Relaxed structures from a DFT study of N on O's site in a stack of orthorhombic Hf0.5Zr0.5O2 between TiN(111) electrodes with 5.6 more O per nm²

They can include metastable forms and reference structures, such as a clean host or a free molecule. Learned potentials proposed many of the starting structures, and made any amorphous part.

A periodic cell (Hf36N61O161Ti80Zr36), relaxed in r2SCAN:
374
Lattice="15.1531 0 0 0 10.5307 0 -0.4786 1.3889 25.1728" pbc="T T T"
Ti 1.722 2.505 0.029
Ti 7.697 2.53 0.018
Ti 4.67 2.574 0.019
Ti 9.179 5.096 0.035
Ti 6.16 5.203 -0.001
Ti 12.288 5.257 0.012
Ti 1.697 7.783 0.043
Ti 4.653 7.849 0.013
Ti 7.732 7.807 0.009
Ti 10.728 7.826 0.025
Ti 3.173 10.377 0.049
Ti 9.191 10.355 0.043
Ti 3.208 5.133 0.071
N 12.25 3.465 0.999
N 1.666 0.78 1.131
N 4.685 0.797 1.123
N 7.697 0.786 1.132
N 10.719 0.783 1.1
N 13.775 0.848 1.053
N 0.183 3.445 1.077
N 6.193 3.441 1.119
N 1.651 6.039 1.119
N 10.745 6.028 1.075
N 4.691 6.081 1.142
N 7.7 6.053 1.127
N 13.78 6.097 1.108
N 0.136 8.712 1.076
N 6.2 8.704 1.111
N 12.27 8.729 1.084
N 3.189 3.41 1.17
N 9.189 3.385 1.166
N 3.175 8.672 1.171
N 9.219 8.65 1.161
Ti 13.788 4.327 2.245
Ti 0.121 1.677 2.277
Ti 3.162 1.672 2.308
Ti 6.195 1.683 2.312
Ti 9.225 1.664 2.304
Ti 12.278 1.704 2.253
Ti 1.662 4.305 2.295
Ti 4.699 4.301 2.333
Ti 7.693 4.292 2.327
Ti 10.728 4.288 2.273
Ti 0.116 6.948 2.291
Ti 6.196 6.948 2.307
Ti 9.227 6.937 2.306
Ti 3.191 6.951 2.326
Ti 12.275 6.962 2.296
Ti 1.663 9.576 2.296
Ti 4.687 9.563 2.322
Ti 7.708 9.56 2.326
Ti 10.734 9.569 2.287
Ti 13.775 9.611 2.265
N 1.646 2.56 3.536
N 10.746 2.556 3.53
N 13.775 2.573 3.507
N 0.132 5.198 3.526
N 12.263 5.198 3.514
N 1.643 7.825 3.537
N 10.751 7.819 3.541
N 13.777 7.838 3.522
N 0.132 10.466 3.527
N 12.263 10.475 3.51
N 4.689 2.543 3.569
N 7.711 2.536 3.574
N 3.171 5.19 3.558
N 6.196 5.172 3.571
N 9.222 5.171 3.553
N 4.693 7.817 3.573
N 7.713 7.803 3.573
N 6.196 10.437 3.568
N 9.219 10.437 3.558
N 3.173 10.455 3.558
Ti 1.641 0.82 4.784
Ti 4.694 0.797 4.814
Ti 7.694 0.773 4.822
Ti 10.74 0.806 4.782
Ti 13.775 0.809 4.769
Ti 0.125 3.447 4.766
Ti 3.167 3.435 4.801
Ti 6.209 3.394 4.841
Ti 9.232 3.437 4.801
Ti 12.27 3.454 4.755
Ti 7.697 6.041 4.82
Ti 1.641 6.083 4.785
Ti 4.692 6.061 4.806
Ti 10.736 6.064 4.786
Ti 13.78 6.068 4.786
Ti 0.126 8.71 4.774
Ti 3.162 8.702 4.803
Ti 6.211 8.665 4.836
Ti 9.231 8.694 4.8
Ti 12.277 8.719 4.762
N 12.262 1.712 5.944
N 1.641 4.333 5.947
N 10.742 4.343 5.944
N 10.75 9.61 5.934
N 6.191 1.635 6.035
N 0.137 1.691 5.973
N 3.164 1.707 5.953
N 9.241 1.664 5.977
N 4.673 4.289 5.997
N 7.719 4.259 6.039
N 13.765 4.327 5.97
N 6.189 6.901 6.025
N 9.244 6.928 5.98
N 0.143 6.956 5.976
N 3.165 6.975 5.955
N 12.266 6.974 5.953
N 7.719 9.53 6.043
N 1.647 9.602 5.957
N 4.672 9.563 5.992
N 13.768 9.597 5.963
Ti 1.685 2.592 7.045
Ti 10.765 2.616 7.037
Ti 3.141 5.239 7.04
Ti 12.209 5.215 7.034
Ti 10.771 7.888 7.038
Ti 12.22 10.488 7.031
Ti 4.651 2.545 7.106
Ti 7.731 2.462 7.115
Ti 13.769 2.584 7.053
Ti 6.19 5.133 7.104
Ti 0.146 5.2 7.064
Ti 9.24 5.199 7.096
Ti 7.728 7.723 7.113
Ti 4.658 7.825 7.09
Ti 1.683 7.855 7.055
Ti 13.78 7.853 7.056
Ti 6.178 10.394 7.121
Ti 0.142 10.464 7.059
Ti 3.149 10.513 7.055
Ti 9.257 10.457 7.087
O 1.617 0.87 8.324
O 10.748 0.878 8.263
O 3.149 3.518 8.268
O 12.293 3.505 8.326
O 1.635 6.118 8.347
O 10.745 6.166 8.278
O 3.17 8.777 8.284
O 12.307 8.785 8.303
O 4.556 0.658 8.535
O 7.562 0.66 8.528
O 13.96 0.809 8.516
O 6.355 3.268 8.511
O 9.333 3.291 8.509
O -0.039 3.437 8.515
O 4.564 5.941 8.491
O 7.545 5.926 8.482
O 13.977 6.078 8.532
O 6.345 8.563 8.512
O 9.348 8.558 8.492
O -0.031 8.708 8.532
Hf 0.468 1.783 9.79
Hf 13.46 4.419 9.79
Hf 0.465 7.048 9.806
Hf 13.465 9.673 9.782
Hf 5.904 1.618 9.938
Hf 8.012 4.177 9.91
Hf 5.839 6.877 9.868
Hf 8.04 9.499 9.859
Hf 10.63 1.948 10.01
Hf 3.259 4.609 10.01
Hf 10.59 7.186 10.038
Hf 3.328 9.866 10.022
O 1.814 3.191 10.637
O 12.075 5.787 10.614
O 12.097 11.067 10.611
O 4.523 3.143 10.717
O 9.254 5.741 10.728
O 1.861 8.451 10.651
O 4.624 8.43 10.794
O 12.032 8.51 10.825
O 9.313 11.08 10.759
O 1.92 0.638 10.861
O 12.031 3.256 10.855
O 6.689 5.339 10.891
O 1.881 5.915 10.891
O 7.223 7.895 10.911
O 6.754 10.542 10.988
N 7.067 2.767 11.113
O 14.507 3.179 11.131
O 14.518 8.436 11.148
O 14.585 11.063 11.127
O 9.506 3.285 11.228
O 14.558 5.813 11.152
O 4.419 5.932 11.213
O 9.458 8.64 11.169
O 4.461 0.671 11.267
Zr 13.046 1.896 12.146
Zr 3.072 2.121 12.081
Zr 10.855 4.68 12.098
Zr 3.097 7.372 12.098
Zr 10.856 10.013 12.07
Zr 0.897 4.543 12.187
Zr 13.052 7.194 12.167
Zr 0.921 9.816 12.172
Zr 5.595 4.247 12.299
O 10.649 6.8 12.281
Zr 8.338 1.718 12.37
Zr 8.436 7.026 12.385
Zr 5.472 9.635 12.462
O 1.659 3.057 13.442
O 11.833 3.181 13.401
O 12.419 5.623 13.363
O 7.164 5.738 13.42
O 2.151 5.838 13.441
O 1.657 8.321 13.441
O 6.901 8.378 13.423
O 11.916 8.521 13.418
O 12.316 10.965 13.419
O 2.116 11.099 13.444
O 7.027 11.019 13.497
O 6.832 3.128 13.613
O 4.303 2.61 13.687
O 4.344 7.916 13.704
O 9.651 10.49 13.707
O 9.734 5.149 13.821
O 14.209 2.431 13.882
O -0.181 5.055 13.943
O 14.214 7.686 13.886
O -0.224 10.342 13.889
O 9.205 2.546 14.045
O 4.778 5.191 14.018
O 9.193 7.832 14.124
O 4.699 10.492 14.143
Hf 10.897 1.582 14.594
Hf 3.089 4.233 14.619
Hf 10.93 6.854 14.557
Hf 0.731 1.558 14.708
Hf 13.26 4.168 14.663
Hf 0.742 6.812 14.704
Hf 5.868 6.836 14.694
Hf 3.024 9.485 14.671
Hf 8.105 9.518 14.736
Hf 13.26 9.478 14.686
Hf 5.816 1.636 14.79
Hf 8.141 4.227 14.759
O 12.216 5.601 15.846
O 11.864 2.95 15.896
O 11.852 8.221 15.899
O 12.205 10.852 15.921
O 1.767 2.945 15.957
O 2.125 5.57 15.963
O 7.144 5.603 15.983
O 1.763 8.2 15.968
O 6.799 8.238 15.985
O 2.095 10.84 15.983
O 7.132 10.873 16.012
O 6.816 2.963 16.088
O 9.843 6.335 16.347
O 9.829 1.053 16.369
O 4.16 3.672 16.373
O 14.256 8.945 16.445
O 4.119 8.955 16.424
O -0.283 1.026 16.459
O 9.175 3.703 16.494
O 14.237 3.672 16.456
O -0.261 6.301 16.46
O 4.792 6.355 16.459
O 9.147 9.01 16.492
O 4.784 1.098 16.555
Zr 13.202 1.917 17.206
Zr 0.749 4.556 17.242
Zr 10.856 4.586 17.15
Zr 8.227 7.196 17.239
Zr 13.218 7.202 17.173
Zr 10.832 9.837 17.208
Zr 8.218 1.918 17.279
Zr 3.111 1.951 17.281
Zr 5.768 4.564 17.279
Zr 3.144 7.195 17.261
Zr 0.738 9.824 17.292
Zr 5.755 9.826 17.275
O 12.212 5.843 18.412
O 11.838 3.206 18.458
O 7.148 5.893 18.534
O 11.859 8.471 18.464
O 12.2 11.11 18.521
O 1.764 3.249 18.571
O 6.819 3.267 18.624
O 2.098 5.87 18.56
O 1.782 8.509 18.58
O 6.807 8.518 18.589
O 7.149 11.14 18.557
O 2.085 11.15 18.583
O 14.257 2.516 18.941
O 9.803 5.187 18.873
O 14.258 7.827 18.932
O 9.208 2.538 19.01
O 4.157 2.584 19.022
O -0.297 5.178 18.974
O 4.721 5.199 18.99
O 4.174 7.838 19.008
O 9.219 7.82 18.967
O -0.292 10.433 19.035
O 9.8 10.446 18.953
O 4.738 10.456 19.024
Hf 13.175 4.26 19.688
Hf 10.903 6.892 19.71
Hf 10.864 1.645 19.768
Hf 0.708 1.659 19.817
Hf 5.822 1.663 19.784
Hf 3.094 4.287 19.838
Hf 8.23 4.302 19.801
Hf 0.707 6.911 19.76
Hf 5.829 6.92 19.782
Hf 3.133 9.535 19.837
Hf 8.185 9.533 19.802
Hf 13.177 9.51 19.754
O 12.183 5.592 20.927
O 11.848 2.969 21.036
O 11.825 8.24 21.028
O 7.112 5.569 21.085
O 7.123 10.844 21.093
O 12.208 10.916 21.13
O 1.705 2.972 21.166
O 6.767 2.972 21.215
O 2.078 5.618 21.165
O 1.688 8.242 21.178
O 6.808 8.206 21.211
O 2.13 10.865 21.174
O 14.215 3.632 21.345
O 9.713 6.234 21.276
O -0.34 6.338 21.407
O 4.735 6.277 21.419
O 14.166 8.96 21.428
O 9.746 11.508 21.395
O 4.761 11.557 21.443
O 4.124 3.638 21.546
O 9.234 3.613 21.457
O 9.226 8.872 21.476
O -0.302 11.541 21.524
O 4.137 8.869 21.551
Zr 8.21 1.915 22.245
Zr 10.827 9.805 22.226
Zr 3.153 1.919 22.269
Zr 13.277 2.052 22.334
Zr 10.854 4.669 22.285
Zr 3.137 7.106 22.312
Zr 8.235 7.078 22.287
Zr 0.61 9.79 22.263
Zr 0.468 4.689 22.359
Zr 5.7 4.666 22.388
Zr 5.698 9.912 22.39
Zr 13.27 7.237 22.497
O 11.714 6.248 23.308
O 14.062 5.469 23.608
O 11.832 3.187 23.731
O 11.836 8.756 23.734
O -0.301 3.007 23.823
O 9.555 5.322 23.784
O 7.013 5.817 23.763
O -0.272 8.387 23.818
O 7.167 11.007 23.787
O 5.707 3.19 23.916
O 1.445 5.697 23.912
O 4.211 5.711 23.865
O 5.708 8.473 23.932
O 1.214 10.901 23.93
O 4.21 10.957 23.869
O 13.305 11.148 23.883
O 8.645 2.855 24.001
O 2.72 2.97 23.978
O 8.706 8.189 23.982
O 2.705 8.272 23.968
O 10.212 10.893 23.956
Ti 13.379 3.998 25.079
Ti -0.354 6.614 25.105
Ti 13.298 9.23 25.108
Ti -0.306 11.883 25.145
Ti 11.764 11.874 25.149
Ti 10.166 3.916 25.165
Ti 5.708 11.852 25.162

A periodic cell (Hf36N61O161Ti80Zr36), relaxed in HSE06:
374
Lattice="15.1531 0 0 0 10.5307 0 -0.4786 1.3889 25.1728" pbc="T T T"
Ti 1.799 2.549 0.049
Ti 10.679 2.493 0.037
Ti 4.664 2.653 0.023
Ti 6.203 5.164 0.026
Ti 12.303 5.277 0.044
Ti 7.75 7.739 0.049
Ti 10.754 7.805 0.033
Ti 4.637 7.926 0.013
Ti 3.196 10.313 0.045
Ti 6.235 10.436 0.026
Ti 0.116 10.525 0.003
Ti 7.721 2.432 0.075
Ti 3.226 5.071 0.073
Ti 9.209 5.091 0.063
Ti 1.764 7.828 0.057
Ti 9.208 10.348 0.068
N 12.294 3.46 1.019
N 1.677 0.772 1.116
N 4.695 0.79 1.111
N 10.737 0.768 1.133
N 13.761 0.835 1.095
N 0.208 3.442 1.08
N 6.202 3.438 1.13
N 1.663 6.042 1.117
N 7.745 6.037 1.137
N 10.772 6.03 1.094
N 4.71 6.072 1.124
N 0.154 8.706 1.066
N 6.201 8.7 1.123
N 12.311 8.716 1.076
N 7.751 0.761 1.16
N 3.222 3.411 1.214
N 9.15 3.356 1.171
N 13.778 6.092 1.167
N 9.19 8.63 1.156
N 3.2 8.672 1.212
Ti 10.716 4.264 2.211
Ti 13.833 4.367 2.235
Ti 10.732 9.538 2.223
Ti 13.818 9.657 2.249
Ti 9.25 1.636 2.318
Ti 12.338 1.638 2.314
Ti 0.081 1.662 2.255
Ti 3.157 1.707 2.292
Ti 6.252 1.679 2.263
Ti 1.74 4.284 2.304
Ti 7.66 4.328 2.318
Ti 0.094 6.947 2.288
Ti 9.271 6.912 2.296
Ti 3.186 6.985 2.303
Ti 6.259 6.955 2.263
Ti 1.746 9.555 2.307
Ti 7.668 9.597 2.322
Ti 4.663 4.228 2.379
Ti 12.31 6.903 2.36
Ti 4.648 9.502 2.358
N 10.759 2.531 3.538
N 1.659 2.557 3.525
N 13.779 2.577 3.522
N 0.152 5.194 3.521
N 12.278 5.194 3.523
N 1.652 7.822 3.523
N 10.766 7.793 3.543
N 13.784 7.837 3.528
N 0.15 10.458 3.52
N 12.279 10.467 3.519
N 4.7 2.538 3.562
N 7.721 2.532 3.59
N 3.188 5.19 3.561
N 6.199 5.157 3.559
N 9.226 5.158 3.559
N 4.704 7.811 3.563
N 7.725 7.798 3.581
N 6.198 10.42 3.561
N 9.224 10.422 3.566
N 3.184 10.453 3.558
Ti 1.622 0.841 4.749
Ti 4.741 0.829 4.737
Ti 12.227 3.493 4.712
Ti 4.746 6.092 4.726
Ti 12.243 8.756 4.715
Ti 10.725 0.771 4.789
Ti 13.845 0.811 4.824
Ti 0.111 3.375 4.768
Ti 9.277 3.465 4.765
Ti 7.654 6.048 4.847
Ti 10.721 6.028 4.793
Ti 1.626 6.104 4.753
Ti 13.851 6.072 4.835
Ti 0.114 8.646 4.781
Ti 6.242 8.59 4.847
Ti 9.282 8.725 4.763
Ti 7.65 0.776 4.859
Ti 6.242 3.321 4.857
Ti 3.168 3.414 4.888
Ti 3.159 8.678 4.886
N 10.749 4.31 5.849
N 10.759 9.578 5.836
N 0.193 1.708 5.949
N 3.179 1.674 5.903
N 3.184 6.938 5.903
N 6.154 1.628 6
N 9.241 1.643 5.994
N 12.27 1.704 5.968
N 1.625 4.341 5.957
N 4.703 4.281 6.004
N 7.732 4.264 6.036
N 13.762 4.324 5.974
N 6.154 6.897 5.979
N 9.242 6.909 5.992
N 0.2 6.971 5.956
N 12.272 6.965 5.976
N 7.733 9.532 6.039
N 1.63 9.609 5.968
N 4.698 9.556 6.003
N 13.764 9.593 5.971
Ti 1.714 2.56 7.036
Ti 13.82 2.571 7.016
Ti 10.763 2.682 7.04
Ti 12.129 5.155 7.018
Ti 0.165 5.266 7.02
Ti 3.159 5.296 7.038
Ti 1.716 7.821 7.049
Ti 13.827 7.837 7.019
Ti 10.769 7.959 7.041
Ti 12.132 10.42 7.014
Ti 0.162 10.537 7.012
Ti 7.689 2.443 7.078
Ti 4.66 2.459 7.111
Ti 9.335 5.101 7.082
Ti 6.166 5.2 7.068
Ti 4.669 7.74 7.091
Ti 7.682 7.699 7.073
Ti 9.352 10.36 7.076
Ti 6.158 10.451 7.085
Ti 3.163 10.572 7.051
O 10.749 0.875 8.245
O 3.158 3.513 8.233
O 3.177 8.77 8.25
O 1.64 0.852 8.332
O 12.298 3.512 8.301
O 10.746 6.162 8.255
O 12.31 8.786 8.281
O 1.657 6.097 8.354
O 4.551 0.648 8.542
O 7.533 0.621 8.505
O 14 0.78 8.508
O 6.385 3.226 8.512
O 9.345 3.303 8.485
O -0.069 3.41 8.516
O 4.559 5.932 8.495
O 7.516 5.888 8.459
O 14.011 6.047 8.519
O 6.369 8.529 8.504
O 9.356 8.572 8.461
O -0.062 8.679 8.531
Hf 0.467 1.766 9.781
Hf 13.47 4.4 9.784
Hf 0.469 7.032 9.794
Hf 8.025 9.479 9.841
Hf 13.477 9.654 9.776
Hf 5.904 1.601 9.938
Hf 7.997 4.159 9.894
Hf 5.842 6.862 9.864
Hf 10.629 1.917 10.022
Hf 3.253 4.589 10.01
Hf 10.594 7.158 10.041
Hf 3.323 9.846 10.021
O 1.808 3.177 10.635
O 12.072 5.763 10.619
O 1.859 8.437 10.65
O 12.097 11.043 10.61
O 4.521 3.128 10.72
O 9.248 5.725 10.729
O 12.033 3.233 10.845
O 4.626 8.416 10.797
O 12.04 8.485 10.813
O 9.3 11.065 10.766
O 1.917 0.623 10.867
O 6.673 5.307 10.882
O 1.88 5.901 10.896
O 7.241 7.861 10.899
O 6.734 10.503 10.972
N 7.067 2.746 11.117
O 14.502 3.153 11.126
O 14.559 5.788 11.135
O 14.518 8.411 11.141
O 9.468 8.625 11.144
O 14.584 11.038 11.117
O 9.508 3.271 11.212
O 4.41 5.919 11.207
O 4.449 0.659 11.266
Zr 13.036 1.885 12.147
Zr 3.066 2.116 12.08
Zr 10.851 4.669 12.095
Zr 3.096 7.367 12.097
Zr 10.85 10.005 12.066
Zr 0.905 4.535 12.188
Zr 13.049 7.184 12.168
Zr 0.926 9.808 12.177
Zr 5.582 4.236 12.293
O 10.648 6.785 12.267
Zr 8.342 1.721 12.371
Zr 8.442 7.021 12.381
Zr 5.454 9.635 12.459
O 1.655 3.051 13.44
O 11.833 3.178 13.392
O 12.403 5.623 13.364
O 7.164 5.749 13.417
O 2.138 5.835 13.44
O 1.658 8.316 13.441
O 6.894 8.385 13.412
O 11.916 8.512 13.405
O 12.302 10.96 13.418
O 2.101 11.095 13.443
O 7.022 11.026 13.487
O 6.825 3.137 13.612
O 4.302 2.616 13.671
O 4.342 7.923 13.689
O 9.64 10.501 13.689
O 9.722 5.155 13.8
O 14.197 2.428 13.874
O -0.19 5.054 13.924
O 14.208 7.685 13.871
O -0.232 10.34 13.876
O 9.204 2.557 14.028
O 4.773 5.193 13.997
O 9.196 7.845 14.098
O 4.692 10.495 14.132
Hf 10.888 1.583 14.596
Hf 3.085 4.235 14.614
Hf 10.92 6.851 14.557
Hf 0.719 1.555 14.711
Hf 13.254 4.167 14.665
Hf 0.731 6.809 14.706
Hf 5.861 6.837 14.688
Hf 3.018 9.487 14.674
Hf 8.095 9.519 14.731
Hf 13.252 9.473 14.686
Hf 5.81 1.639 14.788
Hf 8.134 4.233 14.759
O 11.867 2.944 15.899
O 12.188 5.592 15.854
O 11.858 8.213 15.897
O 12.18 10.846 15.924
O 1.77 2.939 15.958
O 2.098 5.563 15.967
O 7.121 5.602 15.982
O 1.767 8.192 15.972
O 6.804 8.237 15.978
O 2.067 10.832 15.985
O 7.111 10.872 16.01
O 6.819 2.964 16.089
O 9.814 6.332 16.34
O 9.803 1.053 16.365
O 4.163 3.673 16.364
O 14.243 3.665 16.449
O 4.766 6.357 16.449
O 14.259 8.937 16.438
O 4.119 8.956 16.423
O -0.312 1.02 16.455
O 4.759 1.101 16.547
O 9.179 3.701 16.488
O -0.293 6.295 16.45
O 9.151 9.006 16.485
Zr 13.195 1.929 17.213
Zr 0.731 4.569 17.248
Zr 10.837 4.602 17.164
Zr 8.214 7.209 17.241
Zr 13.205 7.211 17.183
Zr 10.815 9.85 17.215
Zr 8.209 1.933 17.282
Zr 3.105 1.97 17.285
Zr 5.752 4.578 17.279
Zr 3.135 7.205 17.267
Zr 0.72 9.834 17.297
Zr 5.737 9.844 17.274
O 12.187 5.865 18.418
O 11.828 3.226 18.459
O 7.127 5.908 18.523
O 11.842 8.486 18.459
O 12.18 11.128 18.519
O 1.753 3.271 18.564
O 6.806 3.284 18.62
O 2.076 5.891 18.564
O 1.765 8.529 18.588
O 6.79 8.534 18.572
O 2.071 11.17 18.577
O 7.131 11.159 18.552
O 14.24 2.538 18.942
O 9.78 5.206 18.878
O 14.241 7.848 18.927
O 4.14 2.609 19.017
O 9.19 2.557 19.01
O -0.316 5.201 18.97
O 4.701 5.22 18.975
O 9.192 7.835 18.97
O 4.152 7.86 19.004
O -0.307 10.455 19.026
O 4.725 10.476 19.017
O 9.784 10.465 18.952
Hf 13.154 4.281 19.703
Hf 10.875 6.905 19.732
Hf 0.699 1.676 19.812
Hf 5.806 1.685 19.786
Hf 10.849 1.666 19.775
Hf 3.072 4.312 19.849
Hf 8.209 4.315 19.815
Hf 0.685 6.928 19.774
Hf 5.806 6.933 19.772
Hf 13.16 9.524 19.755
Hf 3.121 9.559 19.843
Hf 8.159 9.553 19.8
O 12.127 5.593 20.932
O 11.849 2.981 21.041
O 11.815 8.266 21.024
O 1.724 2.982 21.147
O 7.081 5.599 21.078
O 7.095 10.872 21.096
O 12.19 10.938 21.129
O 6.77 2.995 21.212
O 2.035 5.647 21.18
O 6.792 8.236 21.189
O 1.678 8.266 21.2
O 2.108 10.883 21.178
O 9.682 6.258 21.319
O 14.214 3.655 21.358
O 4.701 6.296 21.409
O -0.394 6.371 21.412
O 14.162 8.99 21.43
O 9.73 11.536 21.41
O 4.73 11.586 21.439
O 9.228 3.639 21.473
O 9.204 8.903 21.478
O -0.309 11.566 21.527
O 4.124 3.666 21.553
O 4.128 8.891 21.561
Zr 10.808 9.839 22.224
Zr 8.192 1.935 22.253
Zr 3.139 1.965 22.264
Zr 13.273 2.072 22.329
Zr 10.834 4.7 22.32
Zr 3.127 7.14 22.312
Zr 8.189 7.137 22.275
Zr 0.591 9.824 22.272
Zr 5.687 4.709 22.403
Zr 0.4 4.759 22.402
Zr 5.672 9.96 22.411
Zr 13.25 7.311 22.543
O 11.707 6.3 23.334
O 14.067 5.557 23.648
O 11.858 3.202 23.726
O 7.011 5.896 23.722
O 11.9 8.854 23.662
O -0.315 3.055 23.85
O -0.272 8.419 23.831
O 7.152 11.047 23.773
O 5.747 3.263 23.933
O 9.601 5.276 23.861
O 1.478 5.698 23.917
O 4.227 5.717 23.853
O 5.738 8.542 23.945
O 1.24 10.9 23.935
O 4.221 10.955 23.86
O 13.326 11.215 23.885
O 8.66 2.819 24.016
O 2.744 2.961 24.001
O 8.726 8.156 23.984
O 2.731 8.263 23.993
O 10.217 10.877 23.985
Ti 13.372 3.913 25.136
Ti 13.281 9.13 25.13
Ti 11.8 1.41 25.165
Ti -0.365 6.647 25.153
